Relaxed point defects in Mg2AgInS4 (Pmn21)

Each is one defect in a periodic cell, named by the atoms that it adds and removes. Nearby atoms may have rearranged, and its site needn't be the most stable one. Unless it was free, the lattice is the bulk crystal's, which may come from another functional.

S in place of one Ag atom (Ag5In6Mg12S25, charge +1), loosely relaxed in r2SCAN:
48
Lattice="0 6.9714 -6.6226 8.1986 0 -6.6226 -8.1986 -6.9714 -6.6226" pbc="T T T"
S 0.024 1.291 -17.411
Mg 2.059 2.336 -16.571
Ag 0.046 -1.137 -16.521
S -4.069 -1.324 -14.089
S 1.998 2.333 -14.134
S 0.009 -1.138 -13.947
In 0.009 -5.776 -13.26
Mg -1.997 -2.295 -13.259
Mg 2.018 -2.326 -13.272
Ag -4.19 1.091 -13.254
Mg 6.153 4.688 -13.268
In 0.01 1.218 -13.168
Ag 4.08 1.202 -13.163
S 2.111 4.675 -10.854
S -6.056 -2.359 -10.811
S 2.204 -2.353 -10.815
S 6.152 4.645 -10.818
S -4.073 -5.803 -10.664
S -4.094 1.201 -10.697
S 0.014 1.352 -10.746
S -2.11 -2.354 -10.614
S 4.137 1.249 -10.635
Mg -6.145 -4.68 -9.993
Mg -2.032 2.372 -9.998
Mg 2.049 2.384 -9.988
In 4.138 5.773 -9.955
Mg -2.026 -4.753 -9.872
In 4.159 -1.099 -9.938
Mg 6.206 2.36 -9.948
In -4.203 -1.077 -9.848
S -0.131 -1.86 -9.58
S -6.21 -4.604 -7.538
S -0.111 -1.247 -7.495
S 4.095 -1.243 -7.473
S -2.075 2.398 -7.545
S 2.026 2.365 -7.526
S 6.217 2.385 -7.476
S -2.037 -4.693 -7.448
S -4.13 -1.234 -7.406
S 0.013 5.812 -7.376
In -0.042 1.314 -6.765
Mg 2.114 -2.387 -6.664
Mg -2.193 -2.445 -6.604
Ag 4.113 1.181 -6.593
Mg 2.055 4.662 -6.649
S 0.002 1.272 -4.283
S -2.068 -2.293 -4.192
Ag 0.038 -1.109 -3.304

S in place of one Ag atom (Ag5In6Mg12S25, charge +2, atomic moments summing to 0.7 μB), loosely relaxed in r2SCAN:
48
Lattice="0 6.9714 -6.6226 8.1986 0 -6.6226 -8.1986 -6.9714 -6.6226" pbc="T T T"
S 0.071 1.254 -17.402
Mg 2.103 2.326 -16.606
Ag 0.064 -1.175 -16.485
S 1.995 2.338 -14.166
S -4.069 -1.351 -14.108
S 0.018 -1.15 -13.912
In 0.028 -5.811 -13.256
Mg -1.997 -2.323 -13.334
Ag -4.197 1.051 -13.28
Mg 6.166 4.694 -13.252
Mg 2.022 -2.357 -13.238
In 0.028 1.21 -13.208
Ag 4.052 1.229 -13.152
S 2.107 4.673 -10.893
S -6.054 -2.387 -10.818
S 2.208 -2.346 -10.798
S 0.043 1.44 -10.764
S 6.169 4.637 -10.801
S -4.055 -5.802 -10.666
S -4.063 1.169 -10.722
S 4.16 1.242 -10.635
S -2.056 -2.348 -10.455
Mg -6.131 -4.701 -9.972
Mg -2.058 2.38 -9.976
Mg 2.123 2.405 -9.965
In 4.137 5.763 -9.979
In 4.17 -1.105 -9.941
Mg 6.218 2.349 -9.928
Mg -1.982 -4.877 -9.842
In -4.283 -1.066 -9.804
S -0.363 -1.34 -9.701
S -0.197 -1.245 -7.593
S -6.201 -4.62 -7.524
S 4.122 -1.238 -7.479
S 2.024 2.333 -7.514
S -2.092 2.397 -7.534
S 6.228 2.351 -7.454
S -2.036 -4.721 -7.437
S -4.166 -1.208 -7.378
S 0.024 5.787 -7.388
Mg 2.158 -2.391 -6.703
In -0.062 1.375 -6.708
Mg 2.06 4.645 -6.658
Mg -2.258 -2.469 -6.623
Ag 4.112 1.173 -6.591
S 0.013 1.244 -4.255
S -2.068 -2.314 -4.22
Ag 0.023 -1.152 -3.31

S in place of one Mg atom (Ag6In6Mg11S25, charge +2), loosely relaxed in r2SCAN:
48
Lattice="0 6.9714 -6.6226 8.1986 0 -6.6226 -8.1986 -6.9714 -6.6226" pbc="T T T"
S -0.132 1.162 -17.341
Ag -0.052 -1.232 -16.535
S 2.073 2.51 -16.456
S 2.045 2.477 -14.37
S -4.106 -1.295 -14.077
S 0.026 -1.237 -13.938
Mg -2.081 -2.357 -13.252
Mg 2.045 -2.428 -13.254
In -0.097 1.113 -13.326
Ag 4.177 1.148 -13.281
In -0.031 -5.824 -13.214
Ag -4.089 1.114 -13.219
Mg 6.19 4.644 -13.211
S 0.135 1.251 -10.878
S -6.115 -2.37 -10.765
S -2.124 -2.4 -10.801
S 2.091 4.57 -10.841
S 6.067 4.588 -10.775
S -3.875 1.11 -10.743
S 4.092 1.114 -10.73
S -4.175 -5.834 -10.645
S 2.051 -2.481 -10.517
Mg -2.158 -4.682 -9.955
Mg -1.9 2.309 -9.958
Mg -6.189 -4.665 -9.906
In -4.117 -1.225 -9.919
Ag -0.174 -1.068 -9.907
Mg 2.112 2.318 -9.914
Mg 6.138 2.299 -9.928
In 4.066 5.762 -9.928
In 4.296 -1.156 -9.824
S -2.007 -4.593 -7.494
S 6.2 2.332 -7.479
S -1.995 2.377 -7.52
S 1.998 2.361 -7.488
S -6.189 -4.694 -7.432
S -4.151 -1.284 -7.418
S 4.156 -1.233 -7.403
S -0.021 -1.124 -7.378
S 0.014 5.779 -7.344
Mg -2.051 -2.281 -6.642
Mg 2.052 -2.113 -6.621
In -0.001 1.235 -6.598
Ag 4.08 1.216 -6.563
Mg 2.052 4.64 -6.595
S -2.061 -2.377 -4.199
S -0.026 1.263 -4.137
Ag 0.044 -1.149 -3.27

S in place of one Mg atom (Ag6In6Mg11S25, charge -2), relaxed in r2SCAN:
48
Lattice="0 6.9714 -6.6226 8.1986 0 -6.6226 -8.1986 -6.9714 -6.6226" pbc="T T T"
S 0.085 1.344 -17.365
Ag 0.03 -1.043 -16.608
S -4.102 -1.33 -14.141
S -0.028 -1.205 -14.022
Mg -2.052 -2.369 -13.317
Mg 1.991 -2.435 -13.312
In -0.061 1.119 -13.167
S 2.141 2.135 -13.24
Mg 6.213 4.616 -13.169
In 0.018 -5.835 -13.131
Ag 4.334 0.789 -13.123
Ag -4.028 1.076 -13.139
S 1.779 -1.782 -10.974
S -6.161 -2.457 -10.891
S -2.191 -2.47 -10.887
S 2.1 4.712 -10.929
S -4.073 -5.807 -10.655
S -0.215 1.318 -10.694
S 6.143 4.566 -10.733
S -4.208 1.057 -10.65
Mg 2.059 2.271 -10.572
S 4.241 1.044 -10.546
Mg -6.136 -4.703 -9.953
Mg -1.982 -4.728 -9.984
In -4.159 -1.243 -10.041
In 4.089 5.749 -10.004
Mg -2.286 2.272 -9.915
Mg 6.231 2.262 -9.928
Ag -0.417 -1.051 -9.828
In 4.183 -1.281 -9.678
S 2.476 -3.15 -9.508
S 1.966 2.338 -7.785
S -6.19 -4.717 -7.513
S -1.981 -4.66 -7.524
S -4.124 -1.486 -7.548
S 6.257 2.309 -7.494
S -2.047 2.334 -7.45
S 0.015 5.768 -7.373
S -0.028 -1.215 -7.336
S 4.242 -1.128 -7.194
Mg 2.131 -2.419 -6.935
In 0.046 1.191 -6.755
Mg 2.052 4.546 -6.734
Mg -2.064 -2.383 -6.616
Ag 3.993 1.395 -6.603
S 0.045 1.253 -4.253
S -2.112 -2.399 -4.165
Ag 0.015 -1.176 -3.319

S in place of one Mg atom (Ag6In6Mg11S25, charge +1, atomic moments summing to 0.7 μB), relaxed in r2SCAN:
48
Lattice="0 6.9714 -6.6226 8.1986 0 -6.6226 -8.1986 -6.9714 -6.6226" pbc="T T T"
S -0.117 1.111 -17.359
Ag -0.028 -1.267 -16.513
S 2.315 2.686 -16.33
S 2.057 2.539 -14.233
S -4.101 -1.33 -14.095
S 0.032 -1.197 -13.924
In -0.062 1.183 -13.36
Mg -2.056 -2.346 -13.251
Ag -4.095 1.095 -13.272
Ag 4.145 1.147 -13.278
In -0.038 -5.844 -13.17
Mg 2.026 -2.415 -13.218
Mg 6.192 4.641 -13.24
S 0.118 1.275 -10.887
S -6.116 -2.423 -10.781
S -2.115 -2.446 -10.804
S -3.851 1.006 -10.787
S 2.083 4.589 -10.824
S 6.076 4.57 -10.803
S 4.102 1.148 -10.721
S -4.177 -5.846 -10.634
S 2.018 -2.342 -10.489
Mg -2.102 -4.742 -9.988
Mg -1.953 2.269 -9.983
Mg -6.195 -4.691 -9.88
In -4.117 -1.274 -9.934
Ag -0.239 -1.038 -9.897
Mg 2.096 2.324 -9.928
Mg 6.144 2.302 -9.926
In 4.088 5.744 -9.942
In 4.233 -1.142 -9.85
S -2.022 -4.591 -7.523
S 1.998 2.342 -7.496
S 6.216 2.342 -7.488
S -2.003 2.369 -7.537
S -6.215 -4.676 -7.418
S -4.166 -1.293 -7.426
S 4.166 -1.215 -7.41
S -0.035 -1.126 -7.357
S 0.019 5.768 -7.371
Mg -2.075 -2.297 -6.646
Mg 2.063 -2.095 -6.603
In -0.017 1.238 -6.607
Ag 4.105 1.236 -6.553
Mg 2.048 4.626 -6.61
S -2.117 -2.399 -4.202
S -0.03 1.25 -4.143
Ag -0.012 -1.176 -3.299

S in place of one Mg atom (Ag6In6Mg11S25, charge -1, atomic moments summing to 0.7 μB), loosely relaxed in r2SCAN:
48
Lattice="0 6.9714 -6.6226 8.1986 0 -6.6226 -8.1986 -6.9714 -6.6226" pbc="T T T"
Ag -0.013 -1.043 -16.596
S -4.108 -1.29 -14.073
S -0.026 -1.194 -13.995
Mg 1.995 -2.415 -13.382
Mg -2.06 -2.359 -13.285
S 2.117 2.22 -13.277
In -0.055 1.147 -13.181
Ag -4.118 1.16 -13.211
Mg 6.136 4.627 -13.204
In -0.041 -5.825 -13.145
Ag 4.314 0.875 -13.143
S -6.169 -2.409 -10.882
S 2.006 -2.097 -10.874
S 0.042 -5.63 -10.758
S -2.177 -2.417 -10.847
S 6.097 4.601 -10.764
S -4.093 -5.801 -10.683
S -4.112 1.124 -10.697
S -0.142 1.205 -10.687
S 2.067 4.734 -10.738
S 4.229 1.097 -10.587
Mg 2.059 2.287 -10.466
Mg -6.145 -4.678 -9.977
Mg -2.014 -4.713 -9.988
In -4.182 -1.219 -10.026
Ag -0.21 -1.184 -9.859
Mg -2.158 2.303 -9.916
Mg 6.219 2.305 -9.938
In 4.107 5.793 -9.922
In 4.184 -1.254 -9.813
S 2.655 -3.692 -9.687
S 1.979 2.347 -7.756
S -6.243 -4.698 -7.536
S -1.995 -4.653 -7.521
S -4.126 -1.417 -7.538
S -2.03 2.343 -7.472
S 6.21 2.331 -7.502
S -0.04 5.775 -7.357
S 0.01 -1.217 -7.331
S 4.104 -1.224 -7.347
In 0.052 1.206 -6.755
Mg -2.056 -2.366 -6.662
Mg 2.02 4.573 -6.735
Mg 2.066 -2.352 -6.578
Ag 4 1.288 -6.635
S 0.031 1.292 -4.263
S -2.091 -2.393 -4.207
Ag -0.066 -1.074 -3.278

S in place of one In atom (Ag6In5Mg12S25, charge +3), loosely relaxed in r2SCAN:
48
Lattice="0 6.9714 -6.6226 8.1986 0 -6.6226 -8.1986 -6.9714 -6.6226" pbc="T T T"
Ag 0.015 -1.042 -16.608
Mg 2.195 2.343 -16.573
S 1.947 2.342 -14.153
S -4.027 -1.337 -14.076
S 0.003 -1.15 -14.083
Ag -4.131 1.123 -13.254
Ag 4.057 1.136 -13.293
S -0.02 -5.745 -13.24
Mg -1.97 -2.261 -13.195
Mg 2.009 -2.235 -13.214
In -0.031 1.201 -13.217
Mg 6.058 4.672 -13.206
S 0.011 -5.72 -11.107
S -2.048 -2.376 -10.792
S 2.103 -2.373 -10.809
S -0.001 1.265 -10.769
S 6.135 4.62 -10.757
S 2.038 4.658 -10.773
S -6.099 -2.349 -10.736
S -4.041 1.136 -10.69
S 4.093 1.173 -10.684
S -4.112 -5.828 -10.616
Mg 6.164 2.263 -10.122
Mg -6.177 -4.682 -10.023
Mg 2.045 2.338 -9.978
Mg -2.138 -4.62 -9.928
In -4.046 -1.206 -9.913
In 4.101 -1.187 -9.937
Ag 0.044 -1.143 -9.909
Mg -2.021 2.343 -9.921
In 4.08 5.727 -9.936
S -2.062 -4.642 -7.485
S 4.063 -1.247 -7.453
S -1.992 2.408 -7.464
S 1.993 2.435 -7.509
S -4.115 -1.342 -7.448
S -0.017 -1.18 -7.371
S -6.407 -4.843 -7.339
S 6.421 2.055 -7.301
S 0.011 6.087 -7.329
In 0.005 1.173 -6.707
Mg -2.039 -2.31 -6.579
Mg 2.011 -2.322 -6.631
Mg 2.131 4.675 -6.553
Ag 3.931 1.135 -6.54
S 0.018 1.25 -4.21
S -2.05 -2.311 -4.111
Ag -0.002 -1.053 -3.178

S in place of one In atom (Ag6In5Mg12S25, charge +1), loosely relaxed in r2SCAN:
48
Lattice="0 6.9714 -6.6226 8.1986 0 -6.6226 -8.1986 -6.9714 -6.6226" pbc="T T T"
Mg 2.119 2.354 -16.675
Ag -0.011 -1.048 -16.634
S 1.983 2.333 -14.22
S -4.102 -1.313 -14.078
S -0.003 -1.122 -14.071
S -0.069 -5.633 -13.278
Ag -4.052 1.147 -13.276
In 0.001 1.224 -13.255
Mg -2.02 -2.218 -13.224
Mg 2.036 -2.232 -13.249
Ag 4.047 1.157 -13.205
Mg 6.139 4.578 -13.216
S -0.042 -5.628 -11.119
S -2.073 -2.318 -10.799
S 2.085 -2.317 -10.811
S 0.009 1.289 -10.795
S 2.081 4.594 -10.824
S -6.106 -2.353 -10.749
S -4.062 1.163 -10.704
S 6.107 4.59 -10.737
S -4.135 -5.821 -10.621
S 4.119 1.17 -10.618
Mg -2.127 -4.605 -10.003
Mg -6.178 -4.654 -9.884
In -4.092 -1.18 -9.93
In 4.123 -1.207 -9.933
Ag 0.017 -1.111 -9.872
Mg -2.031 2.324 -9.919
Mg 2.055 2.319 -9.927
Mg 6.176 2.275 -9.917
In 4.068 5.735 -9.935
S -1.992 -4.608 -7.557
S -4.09 -1.285 -7.462
S 4.113 -1.313 -7.454
S -2.014 2.292 -7.464
S 2.028 2.355 -7.464
S -6.239 -4.6 -7.362
S 0.017 -1.168 -7.331
S 6.261 2.293 -7.291
S -0.031 5.672 -7.329
Mg 2.051 -2.355 -6.661
Mg -2.034 -2.317 -6.636
Ag 4.036 1.096 -6.57
In 0.013 1.186 -6.592
Mg 2.033 4.642 -6.59
S -2.091 -2.369 -4.187
S 0.012 1.233 -4.1
Ag 0.001 -1.198 -3.189

S in place of one In atom (Ag6In5Mg12S25, charge +2, atomic moments summing to 0.7 μB), loosely relaxed in r2SCAN:
48
Lattice="0 6.9714 -6.6226 8.1986 0 -6.6226 -8.1986 -6.9714 -6.6226" pbc="T T T"
Ag 0.011 -1 -16.684
Mg 2.15 2.392 -16.611
S 1.973 2.345 -14.177
S -4.093 -1.326 -14.067
S -0.018 -1.066 -14.115
S -1.79 -4.663 -13.889
Ag -4.183 1.148 -13.283
S -0.025 -5.559 -13.238
Mg -1.991 -2.151 -13.197
Mg 1.978 -2.13 -13.202
Ag 4.03 1.112 -13.223
In -0.038 1.266 -13.245
Mg 6.111 4.524 -13.211
S -0.008 -5.571 -11.1
S -2.07 -2.299 -10.786
S 2.096 -2.296 -10.791
S 0.002 1.303 -10.789
S 2.086 4.623 -10.803
S -6.113 -2.373 -10.742
S -4.084 1.169 -10.712
S 6.135 4.596 -10.74
S -4.115 -5.818 -10.592
S 4.134 1.183 -10.637
Mg -2.133 -4.569 -9.964
Mg 2.062 2.324 -9.957
Mg 6.198 2.271 -9.996
Mg -6.185 -4.684 -9.944
In -4.102 -1.173 -9.932
In 4.13 -1.18 -9.918
Ag 0.024 -1.09 -9.881
Mg -2.042 2.328 -9.93
In 4.094 5.728 -9.926
S -2.074 -4.619 -7.519
S -4.125 -1.325 -7.466
S -2.02 2.252 -7.474
S 2.073 2.273 -7.494
S 4.129 -1.31 -7.445
S 0.01 5.435 -7.448
S -6.431 -4.6 -7.302
S 0.006 -1.215 -7.347
In 0.025 1.14 -6.669
Mg -2.057 -2.313 -6.619
Mg 2.059 -2.337 -6.645
Mg 2.102 4.533 -6.58
Ag 4.071 1.064 -6.523
S -2.079 -2.343 -4.165
S 0.021 1.207 -4.162
Ag 0.003 -1.125 -3.202

Ag in place of one S atom (Ag7In6Mg12S23, charge +1), loosely relaxed in r2SCAN:
48
Lattice="0 6.9714 -6.6226 8.1986 0 -6.6226 -8.1986 -6.9714 -6.6226" pbc="T T T"
S 0.033 1.288 -17.38
Ag -0.023 -1.164 -16.438
S -4.173 -1.323 -14.06
S -0.059 -0.946 -13.92
In 0.296 1.55 -13.377
Mg 1.889 -2.156 -13.258
Ag -3.933 1.049 -13.257
In -0.211 -5.813 -13.249
Mg -2.048 -2.19 -13.223
Mg 6.107 4.629 -13.202
Ag 4.486 0.95 -13.013
Mg 2.248 -4.792 -11.318
S -2.106 -2.396 -10.78
S 0.071 1.282 -10.842
S 2.074 4.569 -10.76
S 6.093 4.615 -10.763
S -6.141 -2.394 -10.711
S 2.074 -2.41 -10.726
S -3.955 1.083 -10.657
S -4.133 -5.83 -10.598
S 4.084 1.123 -10.574
Mg -1.947 2.298 -9.966
Mg -2.079 -4.675 -9.909
In -4.112 -1.256 -9.914
In 4.12 -1.247 -9.853
Ag -0.097 -1.088 -9.885
Mg 2.027 2.291 -9.865
Mg 6.122 2.33 -9.894
In 4.074 5.742 -9.91
Mg -6.143 -4.673 -9.81
Ag 1.12 -3.809 -8.752
S -2.038 -4.555 -7.487
S -1.993 2.362 -7.491
S -4.192 -1.263 -7.43
S 4.031 -1.332 -7.389
S 1.999 2.363 -7.423
S 6.101 2.44 -7.445
S -0.057 -1.122 -7.314
S -0.058 5.789 -7.324
S -6.258 -4.596 -7.245
Mg -2.123 -2.304 -6.623
Mg 1.952 -2.298 -6.547
Ag 4.068 1.11 -6.54
In 0.008 1.235 -6.541
Mg 1.99 4.64 -6.549
S -2.115 -2.371 -4.166
S -0.008 1.288 -4.054
Ag -0.014 -1.167 -3.277

Ag in place of one S atom (Ag7In6Mg12S23, charge +3), loosely relaxed in r2SCAN:
48
Lattice="0 6.9714 -6.6226 8.1986 0 -6.6226 -8.1986 -6.9714 -6.6226" pbc="T T T"
S 0.109 1.271 -17.42
Ag 0.029 -1.135 -16.571
S -4.084 -1.272 -13.993
S -0.126 -1.217 -14.006
Ag -3.693 1.138 -13.363
In -0.042 -5.877 -13.304
Mg -2.107 -2.494 -13.285
Mg 1.976 -2.169 -13.224
Mg 6.176 4.675 -13.098
Ag 4.566 0.836 -13
In -0.771 0.822 -12.92
Mg 2.316 -4.736 -11.246
S -2.047 -2.406 -10.825
S -3.826 1.096 -10.779
S -6.097 -2.387 -10.717
S 2.042 -2.359 -10.73
S -0.016 1.43 -10.733
S 2.064 4.61 -10.664
S 6.115 4.596 -10.675
S -4.173 -5.883 -10.618
S 4.093 1.129 -10.604
Mg -2.106 -4.78 -10.183
In -4.068 -1.249 -9.969
In 4.088 -1.213 -9.862
Ag -0.191 -0.874 -9.87
Mg 2.114 2.321 -9.889
Mg 6.156 2.273 -9.908
Mg -6.12 -4.652 -9.794
Mg -2.033 2.433 -9.778
In 4.105 5.716 -9.839
Ag 0.283 -3.483 -9.138
S -1.678 -4.397 -7.711
S -4.137 -1.29 -7.491
S 6.135 2.204 -7.454
S 2.063 2.343 -7.45
S 4.107 -1.422 -7.416
S -2.005 2.405 -7.37
S -0.023 -1.062 -7.311
S 0.019 5.725 -7.314
S -6.096 -4.608 -7.225
Mg -2.07 -2.212 -6.57
Ag 4.025 0.977 -6.559
Mg 2.062 4.618 -6.552
In 0.032 1.33 -6.524
Mg 2.043 -1.709 -6.308
S -2.137 -2.34 -4.161
S 0.045 1.281 -4.049
Ag -0.066 -1.147 -3.238

Ag in place of one S atom (Ag7In6Mg12S23, charge -1), loosely relaxed in r2SCAN:
48
Lattice="0 6.9714 -6.6226 8.1986 0 -6.6226 -8.1986 -6.9714 -6.6226" pbc="T T T"
Ag 0.012 0.906 -16.866
Mg 2.225 2.439 -16.275
Ag 0.02 -1.858 -16.192
S -4.068 -1.31 -14.079
In -0.012 1.218 -14.089
S 2.205 2.487 -13.888
S 0.001 -1.334 -13.77
Mg 6.195 4.654 -13.34
Mg -2.074 -2.443 -13.21
Mg 2.079 -2.44 -13.198
Ag -4.272 1.09 -13.173
Ag 4.277 1.156 -13.196
In 0.007 -5.807 -12.937
S 0 1.35 -11.164
S -6.077 -2.369 -10.865
S 6.107 4.61 -10.853
S 2.097 4.699 -10.778
S -4.057 -5.802 -10.687
S -2.095 -2.373 -10.742
S 2.091 -2.366 -10.732
S 4.114 1.181 -10.661
S -4.125 1.157 -10.621
Mg -1.96 2.299 -10.152
Mg 1.967 2.311 -10.148
Mg -6.133 -4.682 -9.964
Ag -0.005 -0.887 -10.044
In -4.108 -1.2 -9.909
In 4.095 -1.165 -9.905
Mg 6.156 2.306 -9.934
In 4.128 5.783 -9.925
Mg -2.21 -4.547 -9.676
S -1.965 2.384 -7.655
S -6.243 -4.647 -7.554
S 2.009 2.357 -7.643
S 6.23 2.308 -7.525
S -4.16 -1.241 -7.441
S 4.129 -1.221 -7.434
S -0.009 -1.129 -7.436
S 0.013 5.795 -7.409
S -2.239 -4.493 -7.288
In 0.01 1.243 -6.742
Ag 4.093 1.255 -6.655
Mg 2.021 4.636 -6.738
Mg -2.067 -2.198 -6.603
Mg 2.05 -2.19 -6.594
S 0.003 1.344 -4.267
S -2.102 -2.289 -4.167
Ag -0.015 -1.041 -3.303

Ag in place of one S atom (Ag7In6Mg12S23, charge -3), loosely relaxed in r2SCAN:
48
Lattice="0 6.9714 -6.6226 8.1986 0 -6.6226 -8.1986 -6.9714 -6.6226" pbc="T T T"
Mg 2.151 2.223 -16.731
Ag -0.054 -0.978 -16.361
S 2.26 2.19 -14.38
S -4.166 -1.209 -14.131
S 0.055 -0.977 -13.84
In -0.023 -5.616 -13.475
Mg -2.013 -2.151 -13.422
Mg 2.143 -2.141 -13.411
Ag -4.068 1.175 -13.207
Ag 4.192 1.162 -13.152
Mg 6.039 4.837 -13.175
In 0.047 1.656 -12.882
S 0.023 -5.656 -10.962
S -2.272 -2.516 -11.029
S 2.372 -2.498 -11.019
S 2.033 4.419 -10.891
S -4.229 -5.869 -10.778
S -6.104 -2.213 -10.677
S -3.916 1.125 -10.697
S 6.051 4.73 -10.714
S 4.041 1.122 -10.582
Ag 0.061 -1.986 -10.341
Mg -2.105 -4.778 -10.126
In 3.898 5.737 -9.979
Mg -6.106 -4.545 -9.911
In 4.214 -1.277 -9.919
In -3.972 -1.176 -9.879
S -0.026 0.714 -9.916
Mg 6.041 2.399 -9.925
Mg -1.906 2.236 -9.679
Mg 1.897 2.177 -9.745
Ag -0.002 -0.986 -7.912
S -2.166 -4.756 -7.776
S -6.117 -4.5 -7.477
S 3.921 -1.27 -7.451
S 6.074 2.469 -7.48
S -3.83 -1.284 -7.439
S 1.983 2.649 -7.368
S -2.025 2.598 -7.284
S -0.067 5.908 -7.337
Mg 1.783 -2.607 -6.823
Mg -1.73 -2.621 -6.74
Ag 3.927 1.184 -6.737
Mg 2.003 4.845 -6.514
In 0.01 1.156 -6.375
S -2.008 -2.492 -4.186
S -0.025 1.398 -3.724
Ag 0.053 -1.166 -3.355

Ag in place of one S atom (Ag7In6Mg12S23, charge +2, atomic moments summing to 0.5 μB), relaxed in r2SCAN:
48
Lattice="0 6.9714 -6.6226 8.1986 0 -6.6226 -8.1986 -6.9714 -6.6226" pbc="T T T"
S 0.037 1.281 -17.351
Ag -0.015 -1.194 -16.511
S -4.139 -1.302 -14.048
S -0.044 -1.046 -13.968
Ag -3.907 1.087 -13.291
In 0.116 1.352 -13.322
In -0.148 -5.826 -13.247
Mg -2.057 -2.255 -13.237
Mg 1.939 -2.169 -13.212
Mg 6.154 4.628 -13.175
Ag 4.566 0.925 -12.993
Mg 2.254 -4.769 -11.222
S -2.104 -2.406 -10.793
S 0.063 1.3 -10.825
S -6.119 -2.407 -10.711
S 2.055 -2.397 -10.691
S -3.921 1.086 -10.695
S 2.057 4.572 -10.727
S 6.092 4.593 -10.745
S -4.183 -5.869 -10.618
S 4.097 1.119 -10.58
Mg -2.143 -4.72 -10.039
In -4.107 -1.246 -9.923
In 4.118 -1.244 -9.865
Ag -0.131 -1.058 -9.94
Mg -1.962 2.329 -9.938
Mg 2.06 2.288 -9.875
Mg 6.142 2.303 -9.89
In 4.082 5.717 -9.89
Mg -6.152 -4.674 -9.786
Ag 0.534 -3.676 -8.82
S -1.98 -4.503 -7.579
S -1.966 2.368 -7.484
S -4.172 -1.253 -7.439
S 4.092 -1.343 -7.402
S 2.035 2.348 -7.437
S 6.139 2.393 -7.439
S -0.042 -1.121 -7.347
S -0.012 5.777 -7.297
S -6.201 -4.6 -7.212
Mg -2.113 -2.258 -6.599
Ag 4.089 1.097 -6.558
In 0.033 1.268 -6.538
Mg 2.035 4.623 -6.545
Mg 2.008 -2.01 -6.449
S -2.106 -2.362 -4.167
S 0.008 1.268 -4.062
Ag -0.029 -1.161 -3.23

Ag in place of one S atom (Ag7In6Mg12S23, charge -2, atomic moments summing to 0.3 μB), relaxed in r2SCAN:
48
Lattice="0 6.9714 -6.6226 8.1986 0 -6.6226 -8.1986 -6.9714 -6.6226" pbc="T T T"
Ag -0.034 0.95 -16.867
Mg 2.24 2.283 -16.335
Ag -0.023 -1.811 -16.18
In 0.008 1.213 -14.189
S -4.057 -1.298 -14.072
S 2.226 2.521 -13.91
S 0.004 -1.34 -13.736
Mg 6.205 4.674 -13.337
Mg -2.071 -2.441 -13.176
Mg 2.083 -2.441 -13.176
Ag -4.259 1.111 -13.176
Ag 4.264 1.175 -13.206
In -0.002 -5.778 -12.863
S 0.054 1.317 -11.141
S -6.104 -2.324 -10.859
S 6.089 4.584 -10.866
S 2.138 4.704 -10.762
S -4.271 -5.781 -10.728
S -2.116 -2.451 -10.707
S 2.122 -2.432 -10.712
S 4.102 1.156 -10.664
S -3.978 1.146 -10.627
Mg -1.875 2.311 -10.151
Ag -0.003 -0.951 -10.063
Mg 1.985 2.323 -10.145
Mg -6.255 -4.62 -9.945
In -4.092 -1.2 -9.914
In 4.093 -1.196 -9.91
Mg 6.112 2.31 -9.935
In 4.172 5.847 -9.926
Mg -2.299 -4.718 -9.724
S -1.955 2.404 -7.653
S 2.002 2.389 -7.637
S -6.25 -4.637 -7.545
S 6.232 2.33 -7.54
S -4.155 -1.235 -7.433
S 4.145 -1.199 -7.437
S 0.008 -1.122 -7.426
S 0.016 5.826 -7.398
S -2.224 -4.486 -7.299
In 0.012 1.252 -6.743
Ag 4.105 1.282 -6.666
Mg 2.024 4.672 -6.728
Mg -2.061 -2.206 -6.612
Mg 2.077 -2.184 -6.579
S -0.06 1.336 -4.27
S -2.071 -2.277 -4.169
Ag 0.031 -1.052 -3.292

Ag in place of one Mg atom (Ag7In6Mg11S24, charge -1), relaxed in r2SCAN:
48
Lattice="0 6.9714 -6.6226 8.1986 0 -6.6226 -8.1986 -6.9714 -6.6226" pbc="T T T"
S -0.067 1.218 -17.412
Ag 0.009 -1.176 -16.538
Ag 2.039 2.363 -16.533
S -4.094 -1.302 -14.094
S -0.006 -1.165 -13.972
S 2.038 2.344 -13.99
Mg 2.048 -2.315 -13.253
Mg 6.149 4.651 -13.273
In -0.011 -5.778 -13.214
Mg -2.036 -2.319 -13.245
Ag -4.098 1.142 -13.23
Ag 4.104 1.107 -13.185
In 0.027 1.204 -13.236
S -6.083 -2.372 -10.809
S -2.088 -2.376 -10.803
S 2.06 -2.241 -10.839
S -0.011 1.313 -10.752
S 2.096 4.633 -10.784
S 6.096 4.605 -10.822
S -4.106 -5.809 -10.657
S -4.044 1.135 -10.696
S 4.128 1.186 -10.621
Mg -2.037 -4.669 -9.953
In -4.08 -1.171 -9.958
In 4.062 -1.201 -9.956
Mg 2.059 2.324 -9.967
Mg -6.142 -4.648 -9.932
Ag -0.025 -1.123 -9.9
Mg -2.079 2.314 -9.948
Mg 6.166 2.328 -9.939
In 4.111 5.773 -9.942
S -6.209 -4.619 -7.493
S -1.99 -4.626 -7.498
S -4.086 -1.306 -7.477
S 4.099 -1.282 -7.465
S -2.007 2.351 -7.486
S 2.003 2.359 -7.503
S 6.198 2.364 -7.497
S 0.002 5.798 -7.36
S 0.003 -1.169 -7.326
Mg -2.048 -2.34 -6.631
Mg 2.055 -2.341 -6.621
Ag 4.098 1.15 -6.602
In -0.001 1.199 -6.641
Mg 2.045 4.649 -6.633
S -2.11 -2.35 -4.177
S 0.009 1.292 -4.162
Ag -0.016 -1.143 -3.296
